Relaxed structures from a DFT study of an O vacancy in a stack of orthorhombic Hf0.5Zr0.5O2 between TiN(111) electrodes

They can include metastable forms and reference structures, such as a clean host or a free molecule. Learned potentials proposed many of the starting structures, and made any amorphous part.

A periodic cell (Hf36N60O143Ti80Zr36, net moment 1.9 μB), relaxed in r2SCAN:
355
Lattice="15.1531 0 0 0 10.5307 0 -2.4378 1.1262 24.9902" pbc="T T T"
Ti 5.613 0.137 0.007
Ti 8.704 0.116 0.008
Ti 11.742 0.056 -0.002
Ti 1.065 2.715 0.049
Ti 10.124 2.734 0.018
Ti 4.056 2.813 0.032
Ti 4.07 8.078 0.026
Ti 2.634 0.131 0.086
Ti 2.627 5.39 0.083
Ti 1.066 7.987 0.05
N 10.181 6.265 1.003
N 4.113 1.039 1.138
N 10.213 0.989 1.09
N 13.223 1.02 1.093
N 7.142 1.05 1.063
N 11.693 3.634 1.067
N 14.711 3.633 1.105
N 5.607 3.687 1.093
N 8.657 3.661 1.069
N 4.105 6.303 1.141
N 7.136 6.313 1.077
N 13.207 6.265 1.072
N 5.615 8.945 1.115
N 8.654 8.905 1.078
N 11.707 8.882 1.092
N 14.724 8.901 1.128
N 1.084 0.98 1.151
N 2.568 3.634 1.155
N 1.085 6.251 1.152
N 2.573 8.898 1.159
Ti 10.175 4.546 2.241
Ti 8.655 7.156 2.244
Ti 2.587 1.907 2.348
Ti 5.616 1.918 2.278
Ti 8.651 1.897 2.281
Ti 11.706 1.894 2.277
Ti 14.713 1.882 2.32
Ti 1.088 4.52 2.345
Ti 7.147 4.52 2.269
Ti 13.211 4.501 2.279
Ti 14.712 7.137 2.323
Ti 5.618 7.184 2.281
Ti 11.699 7.154 2.267
Ti 1.071 9.783 2.34
Ti 4.117 9.794 2.347
Ti 7.141 9.792 2.283
Ti 10.178 9.798 2.303
Ti 13.213 9.759 2.297
Ti 4.107 4.534 2.352
Ti 2.587 7.163 2.358
N 7.145 2.778 3.512
N 10.178 2.773 3.512
N 13.199 2.763 3.539
N 5.619 5.418 3.534
N 8.667 5.412 3.498
N 11.688 5.4 3.511
N 7.146 8.041 3.521
N 10.181 8.028 3.512
N 13.199 8.023 3.548
N 5.622 10.683 3.533
N 8.668 10.673 3.513
N 11.694 10.662 3.531
N 1.071 2.756 3.587
N 4.099 2.769 3.575
N 2.587 5.386 3.602
N 14.714 5.385 3.565
N 1.072 8.016 3.591
N 4.097 8.027 3.582
N 2.583 10.649 3.589
N 14.715 10.656 3.57
Ti 7.149 0.988 4.719
Ti 8.679 3.664 4.726
Ti 7.129 6.27 4.717
Ti 8.669 8.917 4.74
Ti 1.081 0.993 4.838
Ti 4.096 1.004 4.795
Ti 10.18 1.03 4.766
Ti 13.181 0.976 4.789
Ti -0.452 3.624 4.785
Ti 5.623 3.632 4.769
Ti 11.67 3.655 4.766
Ti 1.083 6.256 4.842
Ti 10.178 6.305 4.757
Ti 13.191 6.255 4.789
Ti -0.44 8.904 4.803
Ti 5.623 8.892 4.79
Ti 11.672 8.912 4.788
Ti 2.583 3.642 4.868
Ti 4.078 6.269 4.85
Ti 2.586 8.912 4.869
N 5.666 1.897 5.944
N 8.681 1.884 5.937
N 7.16 4.537 5.88
N 10.179 4.513 5.947
N 8.671 7.152 5.945
N 7.145 9.829 5.923
N 2.596 1.846 6.021
N -0.461 1.853 6.004
N 11.679 1.911 5.955
N 1.065 4.503 6.049
N 4.117 4.5 6.038
N 13.152 4.557 5.991
N -0.449 7.127 6.008
N 5.615 7.168 5.972
N 11.675 7.175 5.964
N 4.111 9.767 6.006
N 10.169 9.78 5.951
N 13.165 9.813 6.017
N 2.592 7.098 6.053
N 1.059 9.74 6.052
Ti 7.2 2.817 7.006
Ti 13.2 2.814 7.03
Ti 5.706 5.4 7.024
Ti 8.639 5.361 7.048
Ti 7.16 8.071 6.998
Ti 13.203 8.064 7.043
Ti 5.596 10.696 7.03
Ti 4.166 2.73 7.136
Ti 10.204 2.745 7.149
Ti -0.469 5.348 7.122
Ti 11.605 5.461 7.091
Ti -0.452 10.645 7.119
Ti 8.662 10.646 7.063
Ti 11.603 10.726 7.099
Ti 1.042 2.731 7.173
Ti 1.052 7.925 7.169
Ti 4.129 8.039 7.214
Ti 10.202 8.028 7.152
Ti 2.588 10.611 7.185
Ti 2.597 5.32 7.294
O 5.82 3.616 8.192
O 7.137 6.311 8.21
O 5.824 8.999 8.17
O 1.069 1.009 8.432
O -0.672 3.473 8.443
O 8.68 3.629 8.435
O 9.929 6.283 8.446
O 4.232 0.893 8.518
O 9.916 1.025 8.458
O 1.006 6.29 8.512
O -0.597 8.672 8.453
O 8.685 8.845 8.463
Zr 2.689 2.156 9.515
Zr 10.425 4.584 9.639
Zr 8.115 1.886 9.713
Zr 8.15 7.16 9.746
Zr 10.474 9.861 9.653
Zr 13.081 2.065 9.782
Zr 5.075 4.477 9.832
Zr 0.487 4.623 9.794
Zr 2.818 7.03 9.809
Zr 13.145 7.416 9.856
Zr 4.979 9.679 9.853
Zr 0.331 9.844 9.94
O 6.64 0.591 10.604
O 11.657 0.834 10.662
O 6.715 3.18 10.742
O 6.664 8.454 10.723
O 11.805 3.421 10.762
O 6.62 5.821 10.758
O 11.689 6.015 10.766
O 1.53 8.428 10.823
O 11.838 8.721 10.805
O 1.77 0.619 10.915
O -0.924 0.714 10.922
O 1.576 3.224 10.93
O -0.919 5.926 10.958
O 9.166 0.588 11.11
O 4.102 3.072 11.094
O 9.264 3.216 11.075
O 9.167 5.865 11.09
O 9.253 8.478 11.126
O -0.86 3.264 11.23
O 1.509 5.891 11.189
O 4.021 8.336 11.206
O 4.106 5.78 11.259
O 4.282 10.843 11.515
Hf 5.536 1.837 12.016
Hf 10.625 1.935 12.043
Hf 7.814 4.506 11.994
Hf 12.939 4.633 12.04
Hf 5.542 7.116 12.037
Hf 7.797 9.786 11.978
Hf 0.512 1.791 12.142
Hf 10.679 7.255 12.074
Hf 2.699 4.521 12.194
Hf 0.185 7.421 12.173
Hf 2.662 9.73 12.197
Hf 13.17 9.716 12.168
O 6.908 0.703 13.224
O 11.95 0.751 13.26
O 6.511 3.331 13.263
O 11.56 3.378 13.268
O 6.911 5.967 13.271
O 11.908 5.972 13.326
O 6.484 8.603 13.253
O 11.494 8.689 13.329
O 1.434 3.267 13.424
O 1.913 0.713 13.452
O 1.483 8.483 13.479
O 1.947 5.82 13.629
O 8.892 4.034 13.745
O -0.582 1.373 13.826
O 9.555 1.413 13.774
O 3.893 3.973 13.808
O -1.231 4.066 13.829
O 4.551 6.664 13.83
O 9.554 6.687 13.778
O 8.858 9.324 13.761
O 4.582 1.441 13.908
O 3.812 9.26 13.91
O -0.508 6.622 13.957
O -1.335 9.371 14.147
Zr 7.878 2.27 14.574
Zr 12.917 2.293 14.585
Zr 5.517 4.899 14.594
Zr 10.547 4.904 14.596
Zr 12.918 7.549 14.567
Zr 7.886 7.557 14.575
Zr 5.475 10.164 14.577
Zr 10.583 10.186 14.563
Zr 2.866 2.253 14.696
Zr 0.454 4.876 14.73
Zr 2.844 7.433 14.726
Zr 0.471 10.15 14.656
O 6.896 0.888 15.848
O 11.924 0.89 15.86
O 6.537 3.531 15.859
O 11.555 3.514 15.86
O 11.914 6.136 15.878
O 6.892 6.154 15.861
O 6.517 8.799 15.853
O 11.522 8.781 15.886
O 1.813 0.905 15.97
O 1.491 3.527 16.002
O 1.444 8.785 16
O 1.798 6.18 16.077
O 8.921 2.859 16.341
O 4.452 5.485 16.323
O -1.187 2.848 16.381
O 3.888 2.872 16.419
O 9.524 5.478 16.366
O 3.873 8.117 16.431
O 8.897 8.111 16.357
O 4.474 10.733 16.371
O 9.525 10.747 16.367
O -0.571 5.462 16.506
O -1.243 8.062 16.497
O -0.565 10.755 16.475
Hf 5.536 1.927 17.106
Hf 10.563 1.926 17.124
Hf 7.881 4.556 17.143
Hf 12.902 4.563 17.148
Hf 5.534 7.201 17.107
Hf 10.576 7.213 17.113
Hf 7.875 9.831 17.125
Hf 12.924 9.81 17.129
Hf 0.45 1.925 17.23
Hf 2.826 4.585 17.228
Hf 2.819 9.823 17.191
Hf 0.423 7.206 17.274
O 6.542 3.256 18.412
O 11.539 3.306 18.421
O 6.86 5.902 18.431
O 11.904 5.943 18.434
O 6.522 8.529 18.424
O 11.529 8.572 18.437
O 6.862 11.169 18.435
O 11.9 11.198 18.43
O 1.789 11.124 18.497
O 1.475 3.227 18.568
O 1.785 5.846 18.561
O 1.474 8.497 18.579
O 4.477 1.379 18.794
O 4.459 6.629 18.768
O 9.515 1.414 18.873
O -1.239 4.015 18.915
O 3.868 3.978 18.914
O 8.872 4.021 18.93
O 9.513 6.66 18.857
O 3.854 9.247 18.912
O -1.238 9.294 18.928
O 8.865 9.296 18.9
O -0.575 1.391 19.004
O -0.575 6.65 19.054
Zr 7.874 2.24 19.74
Zr 12.895 2.27 19.704
Zr 5.489 4.884 19.67
Zr 10.527 4.922 19.682
Zr 7.88 7.495 19.697
Zr 12.885 7.55 19.708
Zr 5.468 10.16 19.667
Zr 10.515 10.178 19.686
Zr 2.899 2.187 19.758
Zr 0.406 4.835 19.796
Zr 2.91 7.446 19.769
Zr 0.42 10.112 19.771
O 1.734 0.966 21.035
O 6.456 3.562 21.015
O 11.436 3.553 21.046
O 11.459 8.833 21.049
O 4.236 5.779 21.113
O 1.746 6.232 21.076
O 6.798 6.169 21.093
O 11.915 6.187 21.062
O 6.441 8.803 21.066
O 4.21 11.03 21.122
O 6.761 11.443 21.09
O 11.929 11.454 21.08
O 1.428 3.601 21.237
O 1.412 8.869 21.236
O 8.942 8.207 21.342
O -1.244 2.985 21.409
O 3.887 3.094 21.429
O 9.433 5.635 21.364
O -1.244 8.249 21.42
O 3.876 8.342 21.44
O 9.435 10.928 21.35
O 8.872 2.939 21.478
O -0.686 5.528 21.513
O -0.677 10.804 21.49
Hf 7.916 9.816 22.107
Hf 0.311 1.954 22.165
Hf 5.344 1.985 22.201
Hf 7.91 4.639 22.157
Hf 2.875 4.753 22.242
Hf 0.299 7.208 22.18
Hf 5.372 7.234 22.211
Hf 2.854 9.977 22.229
Hf 10.512 2.017 22.263
Hf 12.811 4.64 22.271
Hf 10.498 7.27 22.276
Hf 12.837 9.893 22.251
O 12.188 3.022 23.619
O 11.071 5.638 23.585
O 4.571 5.667 23.616
O 12.205 8.295 23.619
O 10.96 10.936 23.623
O 4.69 11.052 23.642
O 6.295 3.015 23.69
O 1.613 5.722 23.678
O 1.607 11.005 23.657
O 7.729 10.977 23.769
O 0.179 3.016 23.866
O 0.191 8.291 23.871
Ti 10.753 3.902 24.914
Ti 4.699 3.984 24.936
Ti 6.157 6.547 24.933
Ti 9.285 6.476 24.914
Ti 10.815 9.176 24.936
Ti 4.648 9.251 24.938
Ti 12.298 1.261 24.974
Ti 12.314 6.53 24.963
Ti 3.188 6.559 24.981
Ti 7.758 9.184 24.984

A periodic cell (Hf36N60O143Ti80Zr36, net moment 2 μB), relaxed in r2SCAN:
355
Lattice="15.1531 0 0 0 10.5307 0 -2.4378 1.1262 24.9902" pbc="T T T"
Ti 8.733 0.134 0.009
Ti 11.765 0.07 -0.002
Ti 5.638 0.157 0.004
Ti 1.089 2.738 0.043
Ti 4.075 2.829 0.029
Ti 10.146 2.752 0.023
Ti 1.088 8.006 0.043
Ti 4.089 8.094 0.024
Ti 10.22 8.073 -0.001
Ti 2.657 0.152 0.083
Ti 2.648 5.411 0.078
N 10.204 6.281 1.005
N 1.104 1.003 1.143
N 10.237 1.005 1.091
N 13.244 1.038 1.091
N 4.138 1.06 1.135
N 7.167 1.068 1.062
N 2.59 3.656 1.149
N 5.631 3.705 1.088
N 8.678 3.679 1.07
N 11.712 3.651 1.065
N 14.731 3.651 1.1
N 1.104 6.271 1.145
N 4.129 6.322 1.134
N 7.157 6.33 1.076
N 13.228 6.281 1.07
N 8.677 8.924 1.078
N 11.729 8.901 1.091
N 14.745 8.919 1.123
N 5.639 8.964 1.108
N 2.594 8.92 1.153
Ti 10.201 4.565 2.248
Ti 8.676 7.175 2.24
Ti 2.609 1.927 2.34
Ti 5.64 1.937 2.28
Ti 8.672 1.914 2.281
Ti 11.727 1.912 2.272
Ti 14.734 1.9 2.318
Ti 1.104 4.537 2.337
Ti 7.169 4.54 2.267
Ti 13.23 4.517 2.275
Ti 4.128 4.555 2.34
Ti 2.606 7.184 2.348
Ti 5.642 7.205 2.276
Ti 11.722 7.176 2.264
Ti 14.735 7.154 2.325
Ti 1.093 9.806 2.332
Ti 4.143 9.817 2.336
Ti 7.165 9.811 2.279
Ti 10.198 9.818 2.305
Ti 13.234 9.781 2.29
N 5.649 0.175 3.529
N 8.692 0.16 3.514
N 7.168 2.794 3.51
N 10.202 2.79 3.513
N 13.222 2.788 3.54
N 5.642 5.435 3.525
N 8.69 5.427 3.497
N 11.709 5.416 3.508
N 10.201 8.044 3.512
N 13.217 8.044 3.541
N 7.174 8.059 3.514
N 11.716 10.683 3.529
N 1.092 2.784 3.579
N 4.123 2.788 3.567
N 2.607 5.412 3.59
N 14.733 5.412 3.561
N 1.092 8.042 3.579
N 4.123 8.047 3.568
N 2.607 10.677 3.576
N 14.735 10.684 3.561
Ti 7.179 1.002 4.728
Ti 8.69 3.672 4.72
Ti 7.155 6.29 4.713
Ti 8.691 8.934 4.742
Ti 1.102 1.024 4.833
Ti 4.121 1.023 4.795
Ti 13.199 1.011 4.782
Ti 10.202 1.053 4.766
Ti -0.425 3.665 4.785
Ti 2.624 3.666 4.842
Ti 5.643 3.651 4.77
Ti 11.691 3.673 4.78
Ti 4.116 6.283 4.828
Ti 10.193 6.318 4.75
Ti 13.194 6.265 4.772
Ti -0.418 8.932 4.787
Ti 2.615 8.931 4.836
Ti 5.654 8.924 4.777
Ti 11.692 8.931 4.784
Ti 1.118 6.285 4.854
N 5.69 1.914 5.95
N 8.699 1.897 5.942
N 10.2 4.528 5.944
N 7.181 4.556 5.882
N 8.687 7.171 5.945
N 11.697 7.193 5.944
N 7.175 9.847 5.928
N -0.437 1.891 5.994
N 2.627 1.871 6.017
N 11.71 1.934 5.963
N 1.088 4.542 6.029
N 4.147 4.52 6.017
N 13.176 4.577 5.997
N 2.613 7.135 6.033
N -0.441 7.161 5.984
N 5.65 7.18 5.956
N 1.08 9.796 5.997
N 4.146 9.789 5.979
N 10.188 9.795 5.95
N 13.17 9.849 5.991
Ti 7.223 2.837 7.015
Ti 5.729 5.403 7.021
Ti 8.672 5.378 7.04
Ti 7.172 8.098 7.004
Ti 13.223 8.104 7.039
Ti 5.635 10.707 7.04
Ti 1.084 2.788 7.148
Ti 4.195 2.768 7.144
Ti 10.22 2.757 7.128
Ti 13.241 2.834 7.066
Ti -0.483 5.411 7.133
Ti 11.65 5.508 7.104
Ti 4.169 8.06 7.144
Ti -0.474 10.656 7.106
Ti 8.697 10.654 7.079
Ti 11.619 10.751 7.102
Ti 2.633 5.327 7.24
Ti 1.057 8.047 7.173
Ti 10.23 8.031 7.17
Ti 2.637 10.605 7.168
O 5.841 3.643 8.209
O 7.171 6.34 8.18
O 5.796 8.986 8.169
O 1.15 1.093 8.369
O -0.586 3.464 8.437
O 8.707 3.617 8.423
O 1.105 6.346 8.417
O 9.927 6.267 8.441
O 4.217 0.92 8.5
O 9.942 1 8.503
O -0.631 8.737 8.452
O 8.698 8.842 8.452
Zr 2.668 2.245 9.531
Zr 10.45 4.545 9.592
Zr 13.037 7.032 9.601
Zr 2.557 7.497 9.642
Zr 10.553 9.791 9.642
Zr 0.732 9.921 9.581
Zr 8.078 1.872 9.727
Zr 0.602 4.716 9.662
Zr 13.108 1.868 9.799
Zr 8.115 7.165 9.773
Zr 4.77 9.656 9.799
Zr 4.986 4.463 9.854
O 6.646 0.604 10.616
O 6.662 3.189 10.737
O 11.754 3.282 10.72
O 6.631 5.857 10.698
O 6.654 8.447 10.739
O 11.699 0.696 10.821
O 11.669 5.899 10.772
O 12.067 8.579 10.845
O -0.847 10.912 10.924
O 1.762 0.703 11
O 1.459 3.265 10.97
O 9.163 0.571 11.098
O 4.039 2.939 11.089
O 9.205 3.21 11.072
O 1.718 5.938 11.091
O 9.156 5.861 11.093
O 1.148 8.518 11.097
O 9.297 8.48 11.118
O -0.915 5.936 11.186
O -0.989 3.035 11.276
O 3.921 8.158 11.27
O 4.362 5.438 11.648
O 4.332 10.714 11.593
Hf 5.517 1.798 11.997
Hf 10.517 1.933 12.042
Hf 7.759 4.516 11.973
Hf 12.907 4.51 12.022
Hf 5.511 7.098 12.036
Hf 7.764 9.775 11.957
Hf 10.66 7.204 12.055
Hf 0.471 1.764 12.166
Hf 2.703 4.436 12.214
Hf 2.656 9.688 12.214
Hf 12.94 9.986 12.251
Hf 0.468 7.026 12.421
O -0.894 8.668 13.03
O 6.882 0.683 13.232
O 11.778 0.765 13.321
O 6.458 3.319 13.257
O 11.52 3.364 13.269
O 6.904 5.956 13.27
O 11.939 5.977 13.279
O 6.47 8.586 13.263
O 11.499 8.682 13.293
O 1.411 3.093 13.488
O 1.74 5.735 13.545
O 1.619 11.011 13.489
O -0.882 1.004 13.606
O 1.563 8.35 13.567
O 8.871 4.036 13.734
O 9.485 1.408 13.791
O -1.218 3.89 13.78
O 9.567 6.684 13.777
O 8.844 9.294 13.758
O 4.511 1.411 13.882
O 3.772 3.948 13.944
O 4.557 6.681 13.931
O 3.807 9.249 13.955
O -0.605 6.431 14.086
Zr 7.83 2.27 14.565
Zr 12.864 2.254 14.601
Zr 5.465 4.869 14.562
Zr 10.544 4.917 14.567
Zr 7.854 7.534 14.567
Zr 12.917 7.64 14.6
Zr 5.469 10.145 14.563
Zr 10.525 10.137 14.623
Zr 2.825 2.123 14.749
Zr 0.35 4.734 14.833
Zr 2.899 7.421 14.816
Zr 0.181 9.883 14.761
O 6.876 0.867 15.851
O 11.858 0.899 15.9
O 6.489 3.514 15.856
O 11.537 3.501 15.852
O 6.883 6.113 15.856
O 11.93 6.136 15.873
O 11.431 8.694 15.925
O 6.486 8.767 15.853
O 1.78 0.846 16.023
O 1.481 3.463 16.061
O 1.79 6.108 16.05
O 1.458 8.742 16.069
O 8.876 2.839 16.346
O -1.149 2.861 16.28
O -1.095 8.145 16.29
O 9.518 5.448 16.355
O 4.445 5.464 16.352
O 8.852 8.08 16.367
O 4.454 10.725 16.363
O 9.495 10.72 16.405
O 3.856 2.822 16.45
O 3.867 8.108 16.498
O -0.607 10.783 16.482
O -0.583 5.436 16.582
Hf 5.522 1.906 17.112
Hf 10.507 1.927 17.149
Hf 7.851 4.539 17.126
Hf 5.545 7.167 17.113
Hf 10.537 7.169 17.121
Hf 7.837 9.801 17.134
Hf 12.866 9.807 17.055
Hf 2.836 4.543 17.234
Hf 12.861 4.549 17.16
Hf 2.81 9.828 17.216
Hf 0.458 1.9 17.257
Hf 0.468 7.171 17.282
O 6.524 3.251 18.411
O 11.527 3.289 18.419
O 6.856 5.892 18.432
O 11.879 5.916 18.434
O 6.504 8.519 18.431
O 11.529 8.545 18.428
O 6.847 11.158 18.446
O 11.88 11.177 18.428
O 1.777 5.827 18.549
O 1.759 11.098 18.53
O 1.461 3.202 18.607
O 1.468 8.462 18.616
O 4.458 1.36 18.8
O 4.464 6.622 18.786
O -1.22 9.244 18.832
O 9.498 1.404 18.899
O -1.246 3.976 18.895
O 3.858 3.964 18.934
O 8.86 4.005 18.92
O 9.495 6.643 18.878
O 3.838 9.248 18.947
O 8.851 9.279 18.904
O -0.605 1.362 19.004
O -0.602 6.628 19.026
Zr 7.847 2.236 19.743
Zr 12.88 2.247 19.704
Zr 5.477 4.88 19.674
Zr 10.498 4.907 19.696
Zr 7.862 7.489 19.709
Zr 12.877 7.545 19.702
Zr 5.454 10.154 19.687
Zr 10.505 10.16 19.681
Zr 2.891 2.169 19.787
Zr 0.39 4.82 19.788
Zr 2.917 7.438 19.787
Zr 0.377 10.076 19.776
O 6.443 3.553 21.011
O 11.453 8.826 21.048
O 1.714 0.96 21.053
O 11.423 3.545 21.05
O 4.219 5.779 21.121
O 1.726 6.226 21.069
O 6.786 6.157 21.101
O 11.9 6.183 21.057
O 6.436 8.795 21.073
O 4.195 11.041 21.136
O 6.751 11.436 21.104
O 11.913 11.448 21.078
O 1.415 3.602 21.248
O 1.405 8.864 21.25
O 8.932 8.197 21.347
O -1.254 2.986 21.4
O 3.877 3.092 21.444
O 9.421 5.621 21.382
O -1.237 8.267 21.386
O 9.433 10.912 21.36
O 8.856 2.931 21.478
O -0.704 5.531 21.495
O 3.873 8.343 21.456
O -0.701 10.802 21.484
Hf 7.911 9.812 22.116
Hf 0.29 1.952 22.168
Hf 5.34 1.992 22.218
Hf 7.892 4.625 22.17
Hf 2.859 4.749 22.24
Hf 0.285 7.205 22.176
Hf 5.367 7.23 22.222
Hf 2.835 9.977 22.227
Hf 10.497 2.009 22.258
Hf 12.8 4.641 22.268
Hf 10.49 7.264 22.274
Hf 12.818 9.9 22.258
O 12.203 3.033 23.621
O 11.085 5.646 23.586
O 4.596 5.676 23.62
O 12.226 8.301 23.616
O 10.982 10.939 23.618
O 6.329 3.038 23.68
O 1.629 5.739 23.678
O 1.627 11.015 23.667
O 4.725 11.057 23.652
O 7.753 10.988 23.772
O 0.199 3.035 23.86
O 0.209 8.308 23.861
Ti 10.776 3.916 24.915
Ti 4.719 3.999 24.932
Ti 9.303 6.493 24.913
Ti 6.181 6.565 24.934
Ti 10.836 9.188 24.933
Ti 4.674 9.268 24.934
Ti 12.319 1.283 24.967
Ti 3.215 6.577 24.977
Ti 12.336 6.554 24.957
